Relaxed structures from a DFT study of the Σ77 (645)[11-2] symmetric tilt grain boundary in fcc Cu

They can include metastable forms and reference structures, such as a clean host or a free molecule. Learned potentials proposed many of the starting structures, and made any amorphous part.

One form of the boundary (Cu116), relaxed in r2SCAN:
116
Lattice="4.3793 0 0 1.4598 12.8093 0 0 0 24.0865" pbc="T T T"
Cu 2.941 7.426 0.205
Cu 0.746 6.156 0.405
Cu 2.905 4.894 0.593
Cu 0.715 3.659 0.762
Cu 2.925 2.418 0.964
Cu 0.738 1.169 1.175
Cu 4.377 12.718 1.361
Cu 2.171 11.463 1.565
Cu 4.37 10.219 1.776
Cu 2.199 8.995 2.007
Cu 4.398 7.751 2.218
Cu 2.192 6.496 2.422
Cu 4.371 5.235 2.609
Cu 2.184 3.987 2.819
Cu 4.394 2.746 3.021
Cu 2.204 1.511 3.19
Cu 4.363 0.248 3.378
Cu 3.627 11.788 3.578
Cu 1.457 10.548 3.848
Cu 3.68 9.313 4.086
Cu 1.479 8.096 4.267
Cu 3.641 6.828 4.422
Cu 1.432 5.559 4.629
Cu 3.637 4.294 4.847
Cu 1.487 3.073 5.106
Cu 1.46 0.602 5.337
Cu 3.665 1.856 5.269
Cu 5.057 12.123 5.572
Cu 2.936 10.85 5.881
Cu 2.916 8.419 6.349
Cu 5.123 9.711 6.288
Cu 5.089 7.17 6.414
Cu 2.914 5.853 6.584
Cu 0.647 4.568 6.874
Cu 2.889 0.898 7.378
Cu 0.689 2.164 7.369
Cu 2.85 3.455 7.405
Cu 2.17 12.512 7.386
Cu 1.44 6.107 8.44
Cu 3.619 7.302 8.448
Cu 3.58 9.86 8.422
Cu 1.419 8.569 8.457
Cu 1.377 10.972 8.952
Cu 3.644 12.258 9.243
Cu 4.359 0.765 9.413
Cu 2.186 2.014 9.478
Cu 4.393 3.306 9.539
Cu 2.206 4.446 9.946
Cu 4.327 5.718 10.254
Cu 2.19 7.007 10.489
Cu 4.395 8.26 10.558
Cu 2.217 9.477 10.721
Cu 4.367 10.699 10.98
Cu 2.162 11.963 11.198
Cu 2.911 0.423 11.404
Cu 0.749 1.691 11.56
Cu 2.95 2.909 11.74
Cu 0.727 4.143 11.979
Cu 2.898 5.383 12.249
Cu 5.093 6.653 12.449
Cu 2.934 7.915 12.636
Cu 5.124 9.15 12.805
Cu 2.914 10.391 13.007
Cu 5.101 11.64 13.218
Cu 1.462 0.091 13.405
Cu 3.668 1.346 13.608
Cu 1.469 2.59 13.819
Cu 3.64 3.814 14.051
Cu 1.441 5.059 14.261
Cu 3.647 6.314 14.465
Cu 1.468 7.574 14.652
Cu 3.655 8.823 14.863
Cu 1.445 10.064 15.064
Cu 3.635 11.299 15.234
Cu 1.476 12.561 15.421
Cu 2.212 1.021 15.621
Cu 4.382 2.262 15.891
Cu 2.159 3.496 16.129
Cu 4.36 4.713 16.31
Cu 2.198 5.982 16.466
Cu 4.407 7.251 16.672
Cu 2.202 8.515 16.89
Cu 4.352 9.737 17.149
Cu 2.174 10.954 17.312
Cu 4.379 12.207 17.38
Cu 0.782 0.686 17.615
Cu 2.903 1.959 17.924
Cu 0.716 3.098 18.331
Cu 2.923 4.39 18.392
Cu 0.75 5.64 18.457
Cu 2.925 6.956 18.627
Cu 5.192 8.241 18.917
Cu 3.669 0.297 19.43
Cu 2.989 9.354 19.448
Cu 5.15 10.645 19.413
Cu 2.95 11.911 19.421
Cu 2.259 2.949 20.465
Cu 4.42 4.241 20.501
Cu 2.22 5.507 20.492
Cu 4.399 6.702 20.483
Cu 4.462 1.837 20.996
Cu 2.195 0.552 21.286
Cu 3.653 10.795 21.521
Cu 1.48 12.044 21.456
Cu 1.446 9.503 21.582
Cu 3.633 8.363 21.989
Cu 1.512 7.091 22.298
Cu 3.649 5.803 22.533
Cu 1.444 4.549 22.601
Cu 3.622 3.332 22.764
Cu 1.472 2.111 23.023
Cu 3.677 0.846 23.241
Cu 2.928 12.386 23.448
Cu 5.09 11.118 23.603
Cu 2.889 9.901 23.784
Cu 5.112 8.666 24.022

One form of the boundary (Cu116), relaxed in r2SCAN:
116
Lattice="4.3793 0 0 1.4598 12.8093 0 0 0 24.0956" pbc="T T T"
Cu 4.028 6.77 0.129
Cu 1.857 5.522 0.383
Cu 4.056 4.285 0.628
Cu 1.892 3.047 0.837
Cu 4.08 1.794 1.022
Cu 1.853 0.524 1.18
Cu 5.449 12.051 1.325
Cu 3.223 10.788 1.477
Cu 5.414 9.548 1.661
Cu 3.248 8.32 1.909
Cu 1.089 7.083 2.17
Cu 3.3 5.852 2.429
Cu 1.138 4.607 2.673
Cu 3.351 3.373 2.896
Cu 1.157 2.129 3.06
Cu 3.312 0.876 3.164
Cu 2.52 12.396 3.315
Cu 4.681 11.121 3.491
Cu 2.499 9.867 3.737
Cu 4.722 8.638 3.971
Cu 2.528 7.419 4.228
Cu 4.732 6.154 4.469
Cu 2.572 4.917 4.725
Cu 0.421 3.686 4.991
Cu 2.596 2.475 5.139
Cu 0.377 1.201 5.202
Cu 3.998 12.768 5.249
Cu 1.744 11.443 5.475
Cu 3.99 10.18 5.752
Cu 3.973 7.758 6.235
Cu 1.794 9.026 6.163
Cu 1.813 6.465 6.472
Cu 3.959 5.181 6.784
Cu 3.99 2.739 7.248
Cu 3.983 0.204 7.267
Cu 1.796 1.499 7.26
Cu 1.783 4.041 7.252
Cu 3.265 11.831 7.272
Cu 4.607 9.313 8.249
Cu 4.678 6.829 8.323
Cu 2.474 7.957 8.339
Cu 2.404 10.361 8.853
Cu 4.694 11.65 9.148
Cu 1.049 0.136 9.276
Cu 3.266 1.412 9.314
Cu 1.103 2.679 9.365
Cu 3.306 3.962 9.4
Cu 1.11 5.124 9.802
Cu 3.231 6.364 10.166
Cu 1.073 7.649 10.422
Cu 3.262 8.847 10.584
Cu 5.402 10.076 10.866
Cu 3.206 11.337 11.073
Cu 5.437 12.636 11.252
Cu 1.838 1.096 11.367
Cu 4.064 2.355 11.455
Cu 1.889 3.587 11.617
Cu 4.043 4.806 11.88
Cu 1.811 6.039 12.176
Cu 3.982 7.288 12.431
Cu 1.783 8.524 12.676
Cu 3.947 9.762 12.885
Cu 1.759 11.015 13.07
Cu 3.986 12.286 13.228
Cu 0.39 0.758 13.373
Cu 2.616 2.021 13.525
Cu 0.425 3.262 13.709
Cu 2.591 4.489 13.957
Cu 4.75 5.726 14.218
Cu 2.539 6.958 14.476
Cu 4.701 8.202 14.721
Cu 2.488 9.437 14.944
Cu 4.682 10.68 15.108
Cu 2.527 11.933 15.212
Cu 3.319 0.413 15.363
Cu 1.158 1.688 15.539
Cu 3.34 2.942 15.785
Cu 1.117 4.172 16.019
Cu 3.311 5.391 16.276
Cu 1.107 6.656 16.517
Cu 3.268 7.893 16.773
Cu 5.418 9.124 17.039
Cu 3.243 10.335 17.186
Cu 5.462 11.608 17.25
Cu 1.841 0.041 17.297
Cu 4.095 1.367 17.522
Cu 1.849 2.629 17.8
Cu 4.045 3.784 18.211
Cu 1.866 5.051 18.283
Cu 4.026 6.344 18.52
Cu 1.88 7.628 18.832
Cu 2.574 0.978 19.32
Cu 4.056 8.769 19.3
Cu 1.849 10.07 19.296
Cu 4.043 11.31 19.307
Cu 1.856 12.605 19.315
Cu 1.232 3.496 20.296
Cu 3.365 4.852 20.387
Cu 1.161 5.98 20.371
Cu 3.435 2.448 20.9
Cu 1.145 1.159 21.196
Cu 4.79 12.673 21.323
Cu 2.533 8.847 21.448
Cu 4.736 10.13 21.413
Cu 2.573 11.397 21.362
Cu 4.729 7.685 21.85
Cu 2.608 6.445 22.214
Cu 4.766 5.161 22.47
Cu 2.577 3.962 22.632
Cu 0.437 2.734 22.914
Cu 2.633 1.472 23.121
Cu 0.402 0.173 23.299
Cu 4.001 11.713 23.415
Cu 1.776 10.454 23.503
Cu 3.95 9.222 23.664
Cu 1.796 8.004 23.928

One form of the boundary (Cu114), relaxed in r2SCAN:
114
Lattice="4.3793 0 0 1.4598 12.8093 0 0 0 23.6814" pbc="T T T"
Cu 2.887 9.123 0.02
Cu 5.08 7.881 0.242
Cu 2.905 6.635 0.482
Cu 0.75 5.396 0.76
Cu 2.973 4.177 1.006
Cu 0.771 2.95 1.182
Cu 2.937 1.695 1.292
Cu 0.709 0.428 1.44
Cu 4.33 11.939 1.646
Cu 2.151 10.676 1.849
Cu 4.373 9.443 2.109
Cu 2.177 8.24 2.261
Cu 4.337 6.959 2.492
Cu 2.21 5.717 2.819
Cu 4.397 4.561 3.232
Cu 4.366 2.025 3.342
Cu 2.194 3.288 3.275
Cu 2.161 0.756 3.395
Cu 1.452 12.243 3.567
Cu 3.547 10.947 3.882
Cu 3.595 8.519 4.338
Cu 1.418 7.367 4.353
Cu 1.367 9.859 4.378
Cu 0.705 0.881 5.398
Cu 2.893 2.179 5.401
Cu 0.699 3.405 5.41
Cu 2.853 4.718 5.375
Cu 4.364 12.52 5.397
Cu 5.024 5.821 5.951
Cu 2.894 7.104 6.245
Cu 5.074 8.386 6.427
Cu 2.903 9.665 6.486
Cu 5.101 10.824 6.867
Cu 2.848 12.092 7.166
Cu 3.651 0.625 7.41
Cu 1.483 1.86 7.463
Cu 3.696 3.139 7.534
Cu 1.514 4.333 7.705
Cu 3.652 5.565 7.997
Cu 1.435 6.8 8.239
Cu 3.622 8.064 8.46
Cu 1.445 9.287 8.677
Cu 3.617 10.519 8.892
Cu 1.42 11.78 9.138
Cu 2.17 0.246 9.326
Cu 4.413 1.538 9.503
Cu 2.245 2.779 9.621
Cu 4.433 4.021 9.808
Cu 2.215 5.253 10.037
Cu 4.379 6.496 10.284
Cu 2.166 7.728 10.524
Cu 4.341 8.962 10.753
Cu 2.15 10.197 10.948
Cu 4.353 11.447 11.127
Cu 2.194 12.725 11.312
Cu 2.947 1.183 11.484
Cu 0.775 2.451 11.681
Cu 2.952 3.686 11.86
Cu 0.759 4.928 12.083
Cu 2.934 6.174 12.323
Cu 5.089 7.413 12.601
Cu 2.866 8.633 12.847
Cu 5.068 9.859 13.023
Cu 2.902 11.114 13.133
Cu 5.13 12.382 13.28
Cu 1.509 0.87 13.486
Cu 3.688 2.133 13.689
Cu 1.466 3.367 13.95
Cu 3.662 4.569 14.101
Cu 1.502 5.85 14.333
Cu 3.629 7.093 14.66
Cu 1.442 8.248 15.073
Cu 3.645 9.521 15.115
Cu 1.473 10.785 15.183
Cu 3.678 12.053 15.236
Cu 4.387 0.566 15.408
Cu 2.292 1.862 15.723
Cu 4.472 2.95 16.218
Cu 2.244 4.29 16.179
Cu 4.421 5.442 16.194
Cu 1.475 0.29 17.237
Cu 2.986 8.091 17.216
Cu 2.946 10.63 17.242
Cu 5.134 11.928 17.239
Cu 5.14 9.404 17.251
Cu 0.815 6.989 17.791
Cu 2.945 5.705 18.085
Cu 2.936 3.144 18.327
Cu 0.765 4.423 18.268
Cu 0.738 1.985 18.707
Cu 2.991 0.717 19.006
Cu 4.356 10.949 19.304
Cu 2.188 12.184 19.251
Cu 2.143 9.671 19.374
Cu 4.325 8.476 19.546
Cu 2.187 7.244 19.838
Cu 4.404 6.009 20.079
Cu 2.217 4.745 20.3
Cu 4.394 3.522 20.518
Cu 2.222 2.29 20.733
Cu 4.419 1.03 20.979
Cu 3.669 12.564 21.167
Cu 1.427 11.272 21.343
Cu 3.594 10.03 21.462
Cu 1.407 8.788 21.649
Cu 3.624 7.556 21.877
Cu 1.46 6.313 22.125
Cu 3.673 5.081 22.364
Cu 1.498 3.847 22.594
Cu 3.689 2.613 22.789
Cu 1.486 1.362 22.968
Cu 3.645 0.084 23.153
Cu 2.892 11.626 23.325
Cu 5.064 10.359 23.522

One form of the boundary (Cu232), relaxed in r2SCAN:
232
Lattice="8.7585 0 0 1.4598 12.8093 0 0 0 24.1036" pbc="T T T"
Cu 3.271 9.611 0.01
Cu 1.118 8.377 0.235
Cu 5.489 8.372 0.215
Cu 7.692 7.119 0.411
Cu 3.286 7.13 0.453
Cu 1.091 5.86 0.615
Cu 5.474 5.872 0.632
Cu 3.267 4.604 0.832
Cu 7.666 4.613 0.811
Cu 1.089 3.36 1.034
Cu 5.485 3.374 1.016
Cu 3.295 2.118 1.208
Cu 7.682 2.133 1.212
Cu 5.489 0.889 1.339
Cu 1.081 0.876 1.423
Cu 4.726 12.427 1.556
Cu 9.094 12.417 1.595
Cu 2.504 11.171 1.815
Cu 6.943 11.158 1.787
Cu 4.754 9.926 2.041
Cu 9.14 9.931 2.109
Cu 2.576 8.731 2.34
Cu 6.971 8.684 2.251
Cu 4.754 7.477 2.449
Cu 9.137 7.453 2.463
Cu 2.516 6.19 2.645
Cu 6.942 6.196 2.615
Cu 4.728 4.934 2.823
Cu 9.096 4.917 2.875
Cu 2.537 3.673 3.06
Cu 6.966 3.669 3.095
Cu 0.375 2.469 3.337
Cu 4.777 2.461 3.259
Cu 2.563 1.218 3.413
Cu 6.945 1.225 3.402
Cu 6.234 12.789 3.465
Cu 1.756 12.749 3.621
Cu 3.948 11.491 3.734
Cu 8.396 11.47 3.903
Cu 6.24 10.214 4.061
Cu 8.403 9.034 4.419
Cu 1.821 10.335 4.36
Cu 1.815 7.803 4.512
Cu 6.203 7.774 4.482
Cu 4.028 9.105 4.46
Cu 3.975 6.55 4.563
Cu 8.416 6.487 4.649
Cu 6.226 5.222 4.758
Cu 1.762 5.184 4.882
Cu 3.934 3.944 5.061
Cu 1.784 0.266 5.482
Cu 6.195 0.296 5.49
Cu 3.995 1.54 5.469
Cu 8.353 1.517 5.48
Cu 1.775 2.771 5.458
Cu 6.16 2.829 5.51
Cu 8.349 4.082 5.504
Cu 5.465 11.925 5.484
Cu 6.89 9.234 6.533
Cu 9.079 10.486 6.539
Cu 4.735 5.521 6.559
Cu 2.514 6.671 6.561
Cu 6.925 6.7 6.553
Cu 4.725 7.945 6.574
Cu 9.083 7.921 6.563
Cu 2.505 9.175 6.585
Cu 4.664 10.348 6.982
Cu 2.492 11.589 7.161
Cu 6.956 11.627 7.285
Cu 7.686 0.082 7.394
Cu 3.245 0.145 7.48
Cu 1.085 1.399 7.531
Cu 5.473 1.369 7.561
Cu 7.673 2.63 7.624
Cu 3.298 2.701 7.583
Cu 1.091 3.93 7.683
Cu 5.51 3.809 7.982
Cu 7.666 5.066 8.14
Cu 3.218 5.087 8.309
Cu 1.026 6.344 8.422
Cu 5.504 6.385 8.578
Cu 3.293 7.622 8.63
Cu 7.675 7.629 8.641
Cu 1.105 8.873 8.706
Cu 5.507 8.866 8.784
Cu 7.695 10.073 8.948
Cu 3.266 10.078 8.983
Cu 5.457 11.339 9.22
Cu 9.826 11.321 9.168
Cu 3.246 12.594 9.398
Cu 7.672 12.6 9.428
Cu 8.407 1.048 9.58
Cu 4.024 1.073 9.594
Cu 1.847 2.326 9.703
Cu 6.241 2.279 9.792
Cu 8.41 3.526 9.934
Cu 4.024 3.522 10.002
Cu 1.774 4.766 10.228
Cu 6.213 4.754 10.256
Cu 8.364 6.012 10.448
Cu 3.996 6.022 10.487
Cu 1.811 7.28 10.62
Cu 6.218 7.294 10.704
Cu 4.025 8.522 10.835
Cu 8.411 8.538 10.831
Cu 1.819 9.765 11.009
Cu 6.215 9.778 11.027
Cu 3.997 11.008 11.211
Cu 8.396 11.018 11.232
Cu 1.821 12.265 11.428
Cu 6.204 12.277 11.411
Cu 2.556 0.726 11.59
Cu 6.962 0.714 11.632
Cu 0.389 1.972 11.808
Cu 4.759 1.967 11.828
Cu 2.541 3.206 12.033
Cu 6.947 3.198 12.062
Cu 4.729 4.437 12.267
Cu 9.1 4.432 12.286
Cu 2.527 5.691 12.463
Cu 6.932 5.679 12.505
Cu 4.745 6.937 12.684
Cu 9.127 6.949 12.667
Cu 2.552 8.196 12.863
Cu 6.951 8.206 12.884
Cu 4.733 9.435 13.068
Cu 9.129 9.449 13.086
Cu 2.537 10.676 13.264
Cu 6.923 10.692 13.26
Cu 4.73 11.92 13.391
Cu 9.137 11.934 13.475
Cu 1.124 0.392 13.647
Cu 5.493 0.382 13.608
Cu 3.276 1.651 13.839
Cu 7.714 1.639 13.867
Cu 5.465 2.883 14.093
Cu 1.078 2.878 14.161
Cu 3.247 4.125 14.303
Cu 7.642 4.078 14.392
Cu 5.464 5.332 14.501
Cu 1.082 5.357 14.514
Cu 3.276 6.614 14.667
Cu 7.702 6.62 14.696
Cu 1.122 7.893 14.927
Cu 5.491 7.875 14.875
Cu 3.253 9.141 15.147
Cu 7.682 9.136 15.112
Cu 5.441 10.348 15.311
Cu 9.843 10.341 15.389
Cu 3.984 0.02 15.516
Cu 3.273 11.585 15.454
Cu 7.656 11.592 15.464
Cu 8.462 0.06 15.673
Cu 6.27 1.318 15.785
Cu 1.822 1.339 15.955
Cu 3.978 2.595 16.113
Cu 8.398 2.475 16.412
Cu 6.19 3.704 16.512
Cu 1.816 3.775 16.471
Cu 4.015 5.035 16.534
Cu 8.404 5.006 16.563
Cu 6.244 6.259 16.615
Cu 1.803 6.323 16.701
Cu 3.992 7.587 16.81
Cu 8.456 7.625 16.934
Cu 6.285 8.865 17.113
Cu 4.754 0.884 17.535
Cu 8.443 10.038 17.51
Cu 1.865 11.293 17.532
Cu 6.223 11.269 17.521
Cu 4.023 12.514 17.542
Cu 8.435 12.543 17.534
Cu 1.87 8.728 17.555
Cu 4.058 9.98 17.562
Cu 1.14 2.323 18.591
Cu 3.328 3.575 18.585
Cu 7.713 3.634 18.637
Cu 1.135 4.888 18.615
Cu 5.493 4.864 18.626
Cu 3.293 6.109 18.604
Cu 7.705 6.138 18.613
Cu 5.483 7.289 18.611
Cu 5.555 2.461 19.034
Cu 7.726 1.22 19.213
Cu 3.262 1.183 19.337
Cu 2.532 12.727 19.446
Cu 6.973 12.664 19.532
Cu 6.92 10.109 19.635
Cu 4.745 11.44 19.613
Cu 9.133 11.411 19.583
Cu 9.127 8.879 19.734
Cu 2.546 10.18 19.675
Cu 4.708 9 20.034
Cu 2.552 7.743 20.192
Cu 7 7.723 20.361
Cu 9.192 6.465 20.474
Cu 4.714 6.425 20.63
Cu 2.543 5.18 20.692
Cu 6.926 5.187 20.682
Cu 4.711 3.944 20.836
Cu 9.113 3.936 20.758
Cu 2.523 2.736 21
Cu 6.952 2.731 21.034
Cu 0.392 1.488 21.22
Cu 4.761 1.47 21.272
Cu 2.547 0.209 21.48
Cu 6.972 0.215 21.45
Cu 6.194 11.737 21.646
Cu 1.812 11.761 21.632
Cu 3.977 10.53 21.844
Cu 8.372 10.483 21.755
Cu 1.808 9.283 21.986
Cu 6.194 9.288 22.053
Cu 8.444 8.043 22.28
Cu 4.006 8.056 22.307
Cu 1.854 6.797 22.499
Cu 6.222 6.787 22.539
Cu 8.407 5.529 22.672
Cu 4 5.515 22.756
Cu 1.807 4.272 22.883
Cu 6.194 4.287 22.887
Cu 4.003 3.031 23.079
Cu 8.399 3.044 23.061
Cu 1.822 1.792 23.283
Cu 6.221 1.801 23.263
Cu 4.015 0.532 23.462
Cu 8.397 0.545 23.479
Cu 7.662 12.084 23.642
Cu 3.256 12.095 23.684
Cu 5.459 10.842 23.88
Cu 9.83 10.837 23.86
Cu 7.677 9.603 24.085

The cleaved cell (Cu116), relaxed in r2SCAN:
116
Lattice="4.3793 0 0 1.4598 12.8093 0 0 0 37.0865" pbc="T T F"
Cu 1.437 6.17 6.875
Cu 3.627 7.369 7.019
Cu 1.444 8.605 7.176
Cu 3.64 9.836 7.374
Cu 1.454 11.07 7.568
Cu 3.647 12.309 7.761
Cu 4.376 0.737 7.955
Cu 2.187 1.977 8.151
Cu 4.371 3.218 8.337
Cu 2.164 4.454 8.519
Cu 4.331 5.678 8.728
Cu 2.178 6.959 8.999
Cu 4.37 8.227 9.198
Cu 2.181 9.481 9.387
Cu 4.376 10.732 9.583
Cu 2.192 11.98 9.777
Cu 2.927 0.424 9.97
Cu 0.733 1.675 10.169
Cu 2.914 2.923 10.372
Cu 0.716 4.163 10.588
Cu 2.907 5.398 10.805
Cu 5.09 6.645 11.001
Cu 2.904 7.896 11.207
Cu 5.097 9.151 11.414
Cu 2.909 10.396 11.608
Cu 5.109 11.651 11.802
Cu 1.47 0.096 11.992
Cu 3.66 1.346 12.203
Cu 1.453 2.592 12.423
Cu 3.631 3.822 12.644
Cu 1.446 5.066 12.841
Cu 3.651 6.317 13.04
Cu 1.46 7.57 13.233
Cu 3.641 8.816 13.445
Cu 1.439 10.065 13.656
Cu 3.634 11.298 13.822
Cu 1.477 12.561 14.009
Cu 2.211 1.021 14.216
Cu 4.379 2.263 14.489
Cu 2.159 3.498 14.723
Cu 4.365 4.717 14.894
Cu 2.204 5.984 15.047
Cu 4.41 7.25 15.257
Cu 2.202 8.514 15.473
Cu 4.352 9.732 15.731
Cu 2.178 10.952 15.903
Cu 4.384 12.205 15.972
Cu 0.785 0.684 16.207
Cu 2.904 1.957 16.518
Cu 0.72 3.095 16.924
Cu 2.929 4.39 16.977
Cu 0.756 5.639 17.042
Cu 2.93 6.959 17.211
Cu 5.197 8.244 17.503
Cu 3.672 0.299 18.021
Cu 2.99 9.357 18.03
Cu 5.149 10.647 17.998
Cu 2.952 11.914 18.012
Cu 2.26 2.953 19.056
Cu 4.419 4.242 19.089
Cu 2.222 5.509 19.074
Cu 4.402 6.704 19.066
Cu 4.467 1.839 19.583
Cu 2.2 0.554 19.875
Cu 1.486 12.044 20.045
Cu 3.658 10.795 20.11
Cu 1.45 9.5 20.162
Cu 3.634 8.362 20.569
Cu 1.515 7.089 20.88
Cu 3.654 5.8 21.114
Cu 1.448 4.547 21.183
Cu 3.622 3.328 21.356
Cu 1.472 2.11 21.613
Cu 3.68 0.845 21.83
Cu 2.934 12.389 22.04
Cu 5.095 11.121 22.193
Cu 2.889 9.902 22.363
Cu 5.109 8.668 22.598
Cu 2.941 7.425 22.87
Cu 0.747 6.156 23.077
Cu 2.904 4.893 23.264
Cu 0.709 3.66 23.431
Cu 2.911 2.411 23.642
Cu 0.73 1.166 23.853
Cu 4.381 12.722 24.046
Cu 2.176 11.471 24.245
Cu 4.361 10.226 24.442
Cu 2.183 8.997 24.664
Cu 4.39 7.751 24.883
Cu 2.2 6.501 25.095
Cu 4.379 5.246 25.284
Cu 2.179 3.991 25.478
Cu 4.367 2.747 25.673
Cu 2.174 1.492 25.879
Cu 4.36 0.24 26.085
Cu 3.637 11.803 26.282
Cu 1.446 10.568 26.499
Cu 3.644 9.327 26.714
Cu 1.463 8.08 26.918
Cu 3.657 6.828 27.116
Cu 1.462 5.575 27.31
Cu 3.646 4.327 27.504
Cu 1.451 3.077 27.7
Cu 3.64 1.822 27.889
Cu 1.448 0.554 28.087
Cu 5.061 12.082 28.359
Cu 2.894 10.859 28.567
Cu 5.101 9.623 28.749
Cu 2.917 8.382 28.935
Cu 5.106 7.142 29.132
Cu 2.917 5.904 29.326
Cu 0.724 4.665 29.519
Cu 2.91 3.432 29.713
Cu 0.715 2.2 29.91
Cu 2.897 0.965 30.068
Cu 2.166 12.575 30.211
